Relaxed structures from a DFT study of interstitial O near the interface of HfO2/SiO2 on Si(001)

They can include metastable forms and reference structures, such as a clean host or a free molecule. Learned potentials proposed many of the starting structures, and made any amorphous part.

A periodic cell (H4Hf33O131Si122, charge +1, net moment 1 μB), relaxed in r2SCAN:
290
Lattice="10.8885 0 0 0 10.8885 0 1.0762 -0.3654 37.9438" pbc="T T T"
O 2.843 2.747 0.162
O 8.309 8.127 0.212
Si 9.459 9.275 0.236
Si 4.028 3.864 0.264
Si 2.001 7.047 0.347
Si 1.583 1.742 0.399
Si 4.099 9.395 0.389
Si 7.511 1.805 0.539
Si 7.197 6.975 0.473
Si 9.182 3.589 0.578
Si 0.239 8.15 1.531
Si 2.824 0.059 1.598
Si 5.671 2.787 1.638
Si 8.481 0.029 1.702
Si 3.024 5.47 1.714
Si 5.627 8.204 1.726
Si 0.091 2.773 1.845
Si 8.307 5.388 1.783
Si 4.265 1.387 2.953
Si 9.778 6.801 2.976
Si 1.522 9.54 2.976
Si 7.027 9.582 3.023
Si 6.915 4.114 3.136
Si 1.553 4.165 3.051
Si 4.333 6.818 3.11
Si 9.773 1.305 3.18
Si 5.621 0.038 4.37
Si 2.92 2.744 4.366
Si 8.333 2.718 4.428
Si 0.202 5.495 4.431
Si 2.9 8.202 4.377
Si 8.395 8.173 4.357
Si 5.634 5.476 4.52
Si 0.247 10.842 4.481
Si 4.273 9.557 5.745
Si 1.593 1.379 5.772
Si 6.969 1.374 5.766
Si 4.24 4.092 5.785
Si 9.713 4.101 5.756
Si 7.044 6.846 5.787
Si 1.555 6.855 5.765
Si 9.726 9.504 5.78
Si 8.35 0.006 7.102
Si 5.624 2.741 7.131
Si 11.075 2.731 7.114
Si 2.894 5.48 7.124
Si 5.647 8.204 7.125
Si 2.937 0.026 7.154
Si 8.377 5.461 7.156
Si 11.08 8.165 7.161
Si 4.3 1.391 8.511
Si 9.701 1.362 8.469
Si 1.523 4.126 8.458
Si 6.986 4.093 8.488
Si 4.277 6.825 8.473
Si 9.725 6.817 8.532
Si 1.555 9.537 8.493
Si 7.014 9.559 8.486
Si 11.036 -0.023 9.838
Si 8.333 2.712 9.849
Si 2.903 2.791 9.799
Si 5.631 5.466 9.846
Si 5.685 0.036 9.862
Si 11.076 5.444 9.884
Si 2.934 8.188 9.857
Si 8.35 8.197 9.876
Si 1.543 1.384 11.066
Si 4.241 4.135 11.201
Si 9.669 4.079 11.198
Si 1.554 6.832 11.211
Si 6.969 6.839 11.211
Si 4.348 9.544 11.186
Si 7.01 1.374 11.284
Si 9.683 9.54 11.287
Si 2.953 0.086 12.399
Si 11.059 2.658 12.451
Si 5.57 2.752 12.557
Si 2.941 5.538 12.6
Si 8.321 5.477 12.558
Si 5.671 8.203 12.642
Si 11.081 8.153 12.611
Si 8.313 -0.021 12.724
Si 1.538 4.043 13.71
Si 1.69 9.571 13.739
Si 9.868 1.246 13.937
Si 4.271 1.319 13.911
Si 6.799 4.234 13.882
Si 9.723 6.759 13.972
Si 4.203 6.974 14.045
Si 7.007 9.482 14.174
O 7.606 3.252 14.896
Si 2.63 2.518 15.077
Si 10.975 5.141 15.133
Si 0.62 0.131 15.172
Si 3.282 8.802 15.244
Si 5.102 10.428 15.245
Si 5.776 5.821 15.3
Si 9.005 2.709 15.473
Si 8.242 7.822 15.492
O 1.585 1.376 15.603
O 9.994 3.978 15.797
O 7.029 6.77 15.751
H 0.905 5.821 16.16
O 3.055 3.338 16.404
H 5.375 0 16.636
O 11.235 10.226 16.576
O 5.129 5.366 16.716
O 2.513 8.648 16.707
O 8.59 1.947 16.84
O 8.923 8.047 16.97
Si 1.308 9.35 17.573
O 6.685 3.568 17.734
Si 2.677 3.35 17.985
O 10.107 5.897 18.007
Si 5.454 4.574 18.087
Si 8.004 2.707 18.154
O 1.18 4 18.173
Si 9.815 7.478 18.223
O 11.241 8.238 18.242
O 2.729 1.843 18.536
O 3.992 4.079 18.626
O 9.325 3.506 18.693
Si 10.614 4.527 18.746
O 1.986 10.24 18.734
O 7.377 1.651 19.178
O 6.064 5.49 19.271
Si 2.121 0.751 19.55
O 9.025 7.715 19.643
O 0.637 1.309 19.917
O 6.701 10.093 20.015
Si 7.58 0.549 20.329
O 10.84 4.852 20.298
O 9.191 0.288 20.366
Si 6.429 5.185 20.821
O 2.995 0.583 20.89
Si 10.43 1.051 21.053
O 7.87 4.545 21.138
Si 9.228 7.993 21.238
O 5.315 4.166 21.449
Hf 6.02 8.822 21.351
O 6.403 6.675 21.487
O 10.397 8.966 21.568
O 3.279 5.761 21.672
O 7.209 1.13 21.773
O 10.059 2.432 21.898
Hf 9.765 4.48 21.856
O 4.164 8.239 21.879
O 9.362 6.595 22.107
O 7.887 8.574 22.065
O 2.893 3.14 22.183
Si 3.919 4.372 22.207
O 1.569 7.701 22.157
O 11.049 0.284 22.341
Si 3.034 7.19 22.374
O 5.39 10.299 22.616
Hf 3.196 1.038 22.813
Hf 0.711 9.238 23.126
O 11.325 4.819 23.174
Hf 7.606 6.64 23.332
O 2.598 9.962 23.302
Hf 6.607 0.829 23.622
O 4.945 1.97 23.624
O 1.618 1.813 23.739
O 6.495 5.019 23.831
O 3.863 4.611 23.864
Hf 10.459 1.543 23.963
O 8.889 4.867 23.96
O 5.898 7.624 24.025
O 8.44 1.995 24.058
O 3.364 7.216 24.053
Hf 4.445 9.195 24.148
Hf 1.876 3.826 24.193
Hf 10.45 6.038 24.749
O 11.48 7.832 24.666
O 10.65 10.606 24.741
O 8.739 7.451 24.799
O 6.233 10.126 24.94
Hf 7.531 3.616 25.025
Hf 5.062 5.934 24.991
O 3.739 0.341 25.071
O 11.026 3.07 25.27
O 1.397 5.481 25.489
O 6.608 1.663 25.602
Hf 4.567 2.208 25.754
O 2.739 3.011 25.918
O 5.611 4.017 25.936
Hf 2.17 7.318 26.019
O 3.73 8.772 26.048
O 6.709 6.278 26.335
O 3.778 6.026 26.517
O 8.615 9.771 26.543
O 9.801 5.994 26.62
Hf 6.829 -0.254 26.803
Hf 8.309 7.587 26.794
Hf 10.534 10.425 26.794
O 1.468 0.777 26.859
O 8.013 3.761 26.922
O 1.29 9.12 26.877
Hf 3.031 10.476 26.914
O 9.938 1.456 27.051
Hf 0.948 2.715 27.166
O 4.703 0.881 27.376
O 6.515 8.798 27.582
Hf 6.518 4.913 27.896
O 9.984 7.94 28.033
O 1.955 6.902 28.081
O 7.284 1.123 28.231
O 10.403 3.913 28.219
O 2.251 3.785 28.332
Hf 8.887 2.497 28.39
O 4.914 3.651 28.445
Hf 3.384 5.468 28.494
O 8.031 6.169 28.558
Hf 9.962 5.854 28.757
O 5.23 6.374 28.863
O 2.777 9.717 28.874
O 10.628 10.332 28.882
Hf 0.843 8.512 28.981
Hf 5.606 1.877 29.214
O 0.933 1.862 29.36
O 7.302 3.468 29.415
Hf 5.774 8.311 29.403
O 5.414 10.466 29.667
O 3.739 1.501 29.918
O 11.076 6.937 30.127
Hf 2.363 2.963 30.209
O 9.287 1.886 30.29
O 2.916 5.11 30.389
O 7.388 8.19 30.385
Hf 3.611 10.354 30.524
Hf 10.903 0.488 30.59
O 9.536 4.667 30.75
O 4.406 8.46 30.903
O 0.931 9.362 30.892
O 5.855 2.499 31.25
Hf 7.931 3.243 31.397
O 1.948 0.857 31.616
O 1.057 3.69 31.658
Si 10.579 4.505 31.962
Si 7.713 8.402 31.951
O 3.501 3.377 32.084
O 7.074 4.927 32.083
Hf 11.165 7.865 32.131
O 9.173 7.843 32.225
O 9.883 0.086 32.285
O 2.394 7.212 32.268
O 7.459 9.951 32.318
Si 4.831 2.596 32.517
Hf 2.514 5.185 32.453
O 7.812 1.709 32.645
O 11.235 5.814 32.632
O 3.217 9.836 32.711
O 6.501 7.59 32.772
Si 8.409 0.244 32.921
O 4.262 1.119 32.912
Si 2.75 0.472 32.998
O 4.722 5.94 32.952
Hf 4.058 7.951 32.957
O 9.762 3.592 33.071
Si 6.371 5.936 33.093
O 5.441 3.318 33.851
O 11.206 8.715 33.932
O 1.924 0.774 34.321
O 2.428 5.191 34.425
O 8.26 0.061 34.55
O 7.181 5.829 34.512
Si 9.978 3.439 34.723
O 3.414 7.615 34.828
O 11.501 2.884 35.078
O 3.482 2.538 35.348
O 8.786 2.512 35.271
O 9.636 4.91 35.291
O 9.256 7.465 35.254
Si 1.948 1.958 35.433
Si 5.107 2.797 35.367
Si 2.437 6.45 35.43
Si 10.756 8.133 35.351
Si 7.806 1.242 35.547
O 6.193 1.573 35.535
Si 8.482 6.056 35.461
O 11.822 6.983 35.754
O 5.429 3.809 36.616
O 10.797 9.226 36.596
O 1.848 1.273 36.907
O 2.866 5.877 36.903
O 7.859 5.993 36.969
O 8.146 0.776 37.055
H 5.821 9.6 37.121
H 10.763 3.659 37.206
O 4.09 7.892 37.881

A periodic cell (H4Hf33O131Si122), relaxed in HSE06:
290
Lattice="10.8885 0 0 0 10.8885 0 1.0762 -0.3654 37.9438" pbc="T T T"
O 2.848 2.726 0.166
O 8.31 8.117 0.219
Si 4.027 3.847 0.296
Si 9.459 9.263 0.27
Si 1.591 1.726 0.429
Si 1.999 7.049 0.379
Si 4.094 9.389 0.425
Si 7.196 6.973 0.503
Si 7.504 1.796 0.583
Si 9.169 3.572 0.624
Si 0.235 8.143 1.545
Si 2.821 0.051 1.622
Si 8.478 0.014 1.717
Si 5.664 2.777 1.659
Si 3.021 5.461 1.72
Si 5.624 8.194 1.744
Si 8.298 5.385 1.802
Si 0.094 2.759 1.857
Si 4.261 1.379 2.978
Si 9.775 6.794 2.996
Si 1.518 9.53 2.996
Si 7.024 9.573 3.044
Si 1.551 4.159 3.067
Si 4.332 6.803 3.125
Si 9.774 1.292 3.193
Si 6.911 4.106 3.155
Si 5.618 0.027 4.376
Si 2.915 2.739 4.37
Si 8.332 2.707 4.424
Si 0.201 5.488 4.434
Si 2.899 8.19 4.377
Si 8.392 8.165 4.362
Si 5.631 5.468 4.53
Si 0.246 10.833 4.489
Si 4.269 9.546 5.75
Si 1.592 1.373 5.777
Si 6.967 1.367 5.768
Si 4.235 4.083 5.792
Si 9.71 4.091 5.756
Si 1.552 6.849 5.77
Si 7.043 6.839 5.794
Si 9.722 9.496 5.787
Si 2.936 0.019 7.146
Si 8.347 0 7.094
Si 5.622 2.733 7.122
Si 11.072 2.724 7.105
Si 2.891 5.475 7.117
Si 8.377 5.452 7.148
Si 5.645 8.197 7.119
Si 11.079 8.158 7.154
Si 1.52 4.12 8.45
Si 4.3 1.384 8.504
Si 9.699 1.356 8.461
Si 6.984 4.086 8.479
Si 4.273 6.819 8.467
Si 9.725 6.809 8.525
Si 1.554 9.531 8.486
Si 7.011 9.554 8.479
Si 5.685 0.031 9.846
Si 11.034 -0.028 9.818
Si 8.332 2.707 9.829
Si 2.902 2.786 9.778
Si 5.629 5.459 9.825
Si 2.934 8.184 9.841
Si 11.076 5.438 9.867
Si 8.349 8.191 9.855
Si 1.541 1.381 11.046
Si 4.239 4.132 11.182
Si 9.667 4.075 11.18
Si 1.553 6.828 11.195
Si 6.964 6.835 11.188
Si 4.345 9.543 11.172
Si 7.008 1.372 11.267
Si 9.682 9.536 11.267
Si 2.952 0.086 12.369
Si 11.058 2.657 12.419
Si 5.569 2.749 12.531
Si 8.317 5.476 12.525
Si 2.942 5.536 12.573
Si 5.671 8.198 12.613
Si 11.078 8.151 12.581
Si 8.312 -0.026 12.694
Si 1.541 4.038 13.682
Si 1.688 9.571 13.709
Si 9.866 1.245 13.906
Si 4.268 1.316 13.883
Si 6.797 4.238 13.851
Si 9.716 6.761 13.942
Si 4.207 6.969 14.021
Si 7.009 9.475 14.145
O 7.598 3.258 14.873
Si 2.631 2.513 15.041
Si 0.622 0.135 15.132
Si 10.967 5.138 15.083
Si 3.287 8.803 15.202
Si 5.103 10.419 15.2
Si 5.783 5.825 15.271
Si 9.001 2.716 15.43
Si 8.241 7.823 15.461
O 1.584 1.377 15.57
O 7.029 6.775 15.734
O 9.986 3.982 15.759
H 0.881 5.815 16.125
O 3.046 3.326 16.382
O 11.244 10.24 16.547
H 5.37 -0.018 16.595
O 5.149 5.363 16.696
O 2.526 8.664 16.678
O 8.591 1.959 16.807
O 8.922 8.046 16.949
Si 1.319 9.365 17.532
O 6.675 3.553 17.74
Si 2.671 3.357 17.953
O 10.123 5.917 18.011
Si 8.011 2.708 18.12
Si 5.451 4.572 18.062
O 1.181 4.014 18.16
Si 9.825 7.499 18.195
O 11.248 8.259 18.211
O 2.71 1.862 18.537
O 3.986 4.084 18.595
O 9.319 3.526 18.659
Si 10.614 4.536 18.722
O 1.99 10.249 18.707
O 7.419 1.641 19.154
O 6.055 5.476 19.264
Si 2.11 0.753 19.527
O 9.053 7.741 19.63
O 0.621 1.286 19.911
O 6.695 10.104 20.008
Si 7.577 0.556 20.319
O 10.826 4.828 20.284
O 9.18 0.275 20.405
Si 6.416 5.18 20.812
O 2.98 0.596 20.874
Si 10.429 1.043 21.057
O 7.853 4.548 21.152
Si 9.227 7.988 21.227
Hf 6.016 8.815 21.324
O 5.299 4.174 21.451
O 6.386 6.668 21.479
O 10.379 8.957 21.616
O 3.268 5.771 21.685
O 7.18 1.149 21.751
Hf 9.758 4.478 21.842
O 10.062 2.424 21.901
O 4.168 8.242 21.887
O 7.875 8.554 22.041
O 9.35 6.586 22.088
O 2.884 3.155 22.192
Si 3.91 4.384 22.213
O 1.576 7.718 22.166
O 11.059 0.286 22.345
Si 3.036 7.202 22.383
O 5.42 10.274 22.615
Hf 3.173 1.047 22.791
Hf 0.716 9.246 23.14
O 11.303 4.811 23.18
Hf 7.597 6.633 23.319
O 2.611 9.973 23.299
Hf 6.603 0.833 23.603
O 4.924 1.946 23.611
O 1.612 1.826 23.732
O 6.491 5.019 23.844
O 3.859 4.617 23.866
Hf 10.46 1.554 23.96
O 8.879 4.871 23.959
O 5.897 7.613 24.038
O 8.435 1.997 24.056
O 3.365 7.226 24.058
Hf 4.453 9.199 24.149
Hf 1.869 3.835 24.2
Hf 10.44 6.043 24.746
O 11.476 7.838 24.674
O 10.655 10.623 24.748
O 8.73 7.438 24.792
O 6.233 10.139 24.942
Hf 7.524 3.619 25.033
Hf 5.063 5.93 25.005
O 3.734 0.337 25.09
O 11.03 3.064 25.277
O 1.389 5.492 25.48
O 6.597 1.674 25.579
Hf 4.557 2.197 25.739
O 2.735 3.013 25.915
O 5.604 4.015 25.945
Hf 2.17 7.322 26.027
O 3.722 8.777 26.048
O 6.705 6.278 26.349
O 3.77 6.032 26.523
O 8.622 9.773 26.543
O 9.798 6.003 26.62
Hf 6.838 -0.245 26.801
Hf 8.312 7.584 26.795
Hf 10.542 10.437 26.803
O 1.473 0.778 26.874
O 8.001 3.762 26.932
O 1.293 9.126 26.889
Hf 3.034 10.475 26.931
O 9.946 1.463 27.07
Hf 0.949 2.714 27.18
O 4.706 0.897 27.376
O 6.526 8.816 27.592
Hf 6.521 4.921 27.912
O 9.987 7.935 28.037
O 1.956 6.905 28.083
O 7.278 1.14 28.222
O 10.401 3.921 28.221
O 2.254 3.786 28.339
Hf 8.886 2.506 28.403
O 4.921 3.676 28.476
Hf 3.388 5.471 28.506
O 8.036 6.178 28.56
Hf 9.967 5.864 28.762
O 5.227 6.394 28.867
O 2.782 9.72 28.892
O 10.633 10.331 28.884
Hf 0.842 8.515 28.991
Hf 5.607 1.886 29.225
O 0.933 1.869 29.376
O 7.307 3.471 29.43
Hf 5.779 8.329 29.415
O 5.414 10.481 29.667
O 3.742 1.511 29.922
O 11.076 6.94 30.127
Hf 2.365 2.973 30.222
O 9.282 1.879 30.29
O 2.907 5.107 30.392
O 7.387 8.21 30.401
Hf 3.62 10.369 30.541
Hf 10.902 0.487 30.599
O 9.55 4.652 30.776
O 4.423 8.484 30.918
O 0.912 9.361 30.899
O 5.862 2.497 31.264
Hf 7.937 3.246 31.418
O 1.951 0.85 31.621
O 1.072 3.69 31.68
Si 10.593 4.498 31.987
Si 7.724 8.407 31.964
O 3.517 3.389 32.08
O 7.08 4.925 32.107
O 9.183 7.845 32.218
Hf 11.172 7.865 32.154
O 9.889 0.096 32.292
O 2.41 7.216 32.275
O 7.477 9.952 32.342
Si 4.835 2.597 32.53
Hf 2.527 5.191 32.473
O 7.827 1.708 32.648
O 11.254 5.815 32.631
O 3.22 9.842 32.716
O 6.519 7.591 32.782
Si 8.422 0.249 32.943
O 4.255 1.119 32.898
Si 2.747 0.474 33.009
O 4.741 5.956 32.965
Hf 4.067 7.957 32.979
O 9.787 3.595 33.101
Si 6.388 5.941 33.115
O 5.433 3.305 33.869
O 11.192 8.711 33.947
O 1.923 0.779 34.327
O 2.447 5.213 34.433
O 7.194 5.838 34.529
O 8.271 0.069 34.565
Si 9.993 3.436 34.759
O 3.425 7.625 34.834
O 11.515 2.879 35.107
O 8.8 2.503 35.277
O 9.634 4.904 35.315
O 9.267 7.454 35.264
O 3.489 2.519 35.353
Si 5.112 2.783 35.393
Si 10.758 8.134 35.378
O 6.206 1.567 35.533
Si 1.958 1.944 35.464
Si 8.488 6.055 35.495
Si 2.451 6.463 35.452
Si 7.818 1.242 35.575
O 11.835 6.989 35.746
O 5.431 3.786 36.639
O 10.8 9.214 36.621
O 1.866 1.249 36.922
O 2.871 5.895 36.917
O 7.858 5.998 36.989
O 8.15 0.789 37.078
H 10.723 3.623 37.235
H 5.815 9.594 37.156
O 4.083 7.895 37.904

A periodic cell (H4Hf33O131Si122, charge -1, net moment 1 μB), relaxed in HSE06:
290
Lattice="10.8885 0 0 0 10.8885 0 1.0762 -0.3654 37.9438" pbc="T T T"
O 2.879 2.709 0.179
O 8.345 8.097 0.226
Si 4.051 3.84 0.29
Si 9.482 9.257 0.253
Si 1.616 1.714 0.437
Si 2.028 7.049 0.358
Si 4.134 9.382 0.437
Si 7.216 6.966 0.505
Si 7.525 1.786 0.574
Si 9.2 3.563 0.63
Si 0.272 8.146 1.537
Si 2.857 0.043 1.634
Si 8.512 0.01 1.712
Si 5.7 2.778 1.665
Si 3.05 5.46 1.71
Si 8.33 5.378 1.807
Si 5.662 8.191 1.763
Si 0.128 2.754 1.87
Si 4.306 1.372 2.988
Si 9.819 6.79 2.995
Si 1.559 9.519 3.008
Si 1.595 4.154 3.074
Si 4.369 6.79 3.133
Si 7.071 9.568 3.057
Si 9.811 1.281 3.201
Si 6.957 4.096 3.172
Si 5.67 0.025 4.393
Si 2.967 2.738 4.383
Si 0.252 5.489 4.442
Si 2.948 8.182 4.395
Si 8.446 8.162 4.374
Si 8.386 2.699 4.45
Si 5.678 5.463 4.544
Si 0.293 10.83 4.502
Si 1.649 1.368 5.794
Si 7.022 1.355 5.797
Si 4.293 4.074 5.814
Si 9.778 4.089 5.779
Si 1.608 6.838 5.793
Si 7.101 6.832 5.809
Si 4.329 9.537 5.769
Si 9.777 9.49 5.806
Si 8.41 -0.009 7.126
Si 0.264 2.73 7.138
Si 2.955 5.467 7.145
Si 5.712 8.19 7.144
Si 3.001 0.018 7.166
Si 5.684 2.728 7.154
Si 8.442 5.45 7.171
Si 0.252 8.156 7.175
Si 4.363 1.377 8.54
Si 9.768 1.363 8.479
Si 1.614 4.111 8.509
Si 7.058 4.078 8.509
Si 4.351 6.802 8.495
Si 1.623 9.527 8.505
Si 7.082 9.538 8.521
Si 9.794 6.805 8.553
Si 11.113 -0.013 9.829
Si 5.758 0.031 9.88
Si 8.413 2.709 9.867
Si 3.01 2.784 9.861
Si 5.71 5.444 9.869
Si 11.15 5.439 9.901
Si 3.013 8.178 9.854
Si 8.422 8.171 9.906
Si 1.607 1.38 11.093
Si 9.748 4.08 11.227
Si 1.65 6.822 11.217
Si 4.422 9.529 11.193
Si 7.095 1.365 11.306
Si 4.395 4.103 11.289
Si 7.054 6.789 11.254
Si 9.765 9.559 11.273
Si 3.036 0.08 12.387
Si 11.119 2.654 12.477
Si 8.394 5.425 12.628
Si 3.038 5.518 12.602
Si 5.753 8.186 12.633
Si 11.18 8.195 12.559
Si 8.404 -0.016 12.727
Si 5.763 2.737 12.691
Si 1.627 4.037 13.723
Si 1.739 9.617 13.737
Si 4.352 1.294 13.911
Si 9.81 6.839 13.899
Si 9.832 1.354 14.003
Si 4.326 6.925 14.039
Si 7.1 4.071 14.139
Si 7.079 9.48 14.161
Si 11.039 5.234 15.028
Si 2.736 2.511 15.08
Si 0.639 0.206 15.153
Si 3.342 8.769 15.21
Si 5.161 10.39 15.23
Si 5.928 5.787 15.309
Si 8.847 2.97 15.395
Si 8.343 7.852 15.461
O 1.66 1.399 15.592
O 9.913 4.186 15.603
O 7.15 6.782 15.728
H 0.97 5.872 16.077
O 3.256 3.274 16.408
O 11.279 10.251 16.53
H 5.433 -0.051 16.625
O 5.184 5.505 16.733
O 2.546 8.64 16.665
O 8.551 2.255 16.823
O 9.026 8.082 16.94
Si 1.378 9.41 17.52
O 6.73 3.664 17.65
O 10.308 5.976 17.934
Si 2.889 3.48 17.973
Si 5.571 4.67 18.054
O 10.603 3.254 18.162
O 1.776 4.637 18.156
Si 9.922 7.522 18.19
Si 7.932 2.751 18.265
O 11.301 8.367 18.282
O 2.542 2.065 18.622
Si 11.097 4.718 18.624
O 2.13 10.358 18.585
O 4.251 3.992 18.655
O 7.153 1.486 18.933
O 6.158 5.572 19.258
O 8.817 3.502 19.388
Si 2.055 0.813 19.495
O 9.098 7.632 19.605
O 11.399 1.083 19.867
O 6.538 10.037 19.972
Si 7.379 0.533 20.208
O 11.006 4.985 20.208
O 8.99 0.281 20.308
O 2.925 0.645 20.839
Si 6.229 5.258 20.83
Si 10.265 0.992 20.971
Si 9.202 7.91 21.203
Hf 5.874 8.801 21.328
O 5.144 4.175 21.364
O 7.66 4.859 21.45
Hf 9.671 4.411 21.455
O 6.005 6.701 21.509
O 6.991 1.166 21.637
O 3.141 5.803 21.643
O 10.253 8.99 21.579
O 9.948 2.403 21.788
O 3.985 8.317 21.869
O 7.77 8.376 21.91
O 2.752 3.179 22.144
O 9.417 6.541 22.116
Si 3.776 4.409 22.169
O 1.42 7.717 22.158
O 10.85 0.281 22.311
Si 2.893 7.229 22.35
O 5.298 10.289 22.584
Hf 3.069 1.055 22.759
O 11.067 4.638 23.041
Hf 11.47 9.287 23.113
Hf 7.48 6.494 23.168
O 2.476 10.002 23.268
Hf 6.478 0.86 23.529
O 1.48 1.815 23.649
O 4.803 1.976 23.572
O 3.722 4.639 23.818
O 6.304 4.973 23.826
Hf 10.319 1.6 23.868
O 8.288 1.997 23.973
O 8.702 4.858 24.009
O 3.23 7.244 24.021
O 5.775 7.603 23.981
Hf 1.719 3.833 24.097
Hf 4.342 9.193 24.11
Hf 10.295 6.053 24.534
O 11.316 7.895 24.634
O 10.545 -0.203 24.717
O 8.562 7.415 24.655
O 6.131 10.152 24.879
Hf 7.395 3.627 24.995
Hf 4.937 5.955 24.966
O 3.636 0.34 25.058
O 10.921 3.044 25.241
O 1.25 5.523 25.276
O 6.472 1.677 25.53
Hf 4.436 2.219 25.699
O 2.603 3.021 25.837
O 5.473 4.028 25.965
Hf 2.01 7.324 25.95
O 3.596 8.767 26.001
O 6.578 6.297 26.315
O 3.608 6.033 26.469
O 9.721 6.053 26.479
O 8.521 9.776 26.456
Hf 6.752 -0.223 26.726
Hf 8.218 7.576 26.651
Hf 10.437 10.436 26.748
O 1.198 9.142 26.846
O 1.381 0.778 26.862
O 7.884 3.766 26.903
Hf 2.943 10.476 26.886
O 9.85 1.46 27.062
Hf 0.852 2.712 27.112
O 4.585 0.933 27.349
O 6.41 8.858 27.541
Hf 6.419 4.933 27.876
O 9.899 7.974 27.93
O 1.764 6.86 28.007
O 7.174 1.156 28.173
O 10.308 3.941 28.154
O 2.165 3.787 28.284
Hf 8.788 2.527 28.36
Hf 3.275 5.486 28.449
O 4.815 3.705 28.502
O 7.976 6.176 28.478
Hf 9.913 5.912 28.608
O 5.116 6.427 28.813
O 2.707 9.69 28.846
Hf 11.632 8.535 28.934
O 10.544 10.338 28.854
Hf 5.51 1.888 29.191
O 0.849 1.89 29.373
O 7.213 3.482 29.406
Hf 5.699 8.356 29.364
O 5.312 10.494 29.643
O 3.647 1.508 29.906
O 10.941 6.976 30.069
O 9.182 1.861 30.246
Hf 2.295 2.994 30.175
O 2.786 5.138 30.345
O 7.302 8.231 30.37
Hf 3.509 10.361 30.506
Hf 10.818 0.5 30.558
O 9.48 4.594 30.791
O 4.352 8.492 30.89
O 11.756 9.367 30.855
O 5.802 2.469 31.246
Hf 7.867 3.247 31.375
O 1.874 0.843 31.617
O 1.032 3.68 31.677
Si 7.656 8.432 31.928
O 3.489 3.427 32.027
Si 10.541 4.475 31.982
O 7.024 4.923 32.104
Hf 11.103 7.866 32.096
O 2.353 7.225 32.247
O 9.117 7.88 32.189
O 9.831 0.098 32.269
O 7.41 9.975 32.324
Hf 2.468 5.2 32.435
Si 4.778 2.607 32.507
O 11.198 5.82 32.58
O 7.791 1.734 32.65
O 3.17 9.853 32.702
O 6.47 7.604 32.764
Si 8.369 0.265 32.923
O 4.175 1.15 32.906
Hf 4.014 7.966 32.939
Si 2.681 0.48 32.996
O 4.698 5.969 32.956
O 9.79 3.586 33.139
Si 6.345 5.955 33.105
O 5.385 3.304 33.854
O 11.153 8.688 33.914
O 1.883 0.781 34.335
O 2.399 5.223 34.406
O 7.162 5.854 34.521
O 8.24 0.075 34.551
Si 9.982 3.437 34.781
O 3.384 7.641 34.81
O 11.501 2.881 35.154
O 8.795 2.499 35.308
O 9.602 4.903 35.34
O 9.238 7.456 35.263
O 3.469 2.519 35.372
Si 5.092 2.782 35.38
Si 2.424 6.471 35.425
Si 10.735 8.128 35.353
O 6.192 1.572 35.53
Si 1.942 1.936 35.478
Si 8.456 6.059 35.491
Si 7.803 1.241 35.573
O 11.808 6.987 35.745
O 5.427 3.783 36.63
O 10.789 9.211 36.601
O 1.878 1.232 36.94
O 2.873 5.913 36.892
O 7.838 6.012 36.996
O 8.136 0.778 37.08
H 5.863 9.593 37.176
H 10.764 3.63 37.252
O 4.132 7.884 37.901
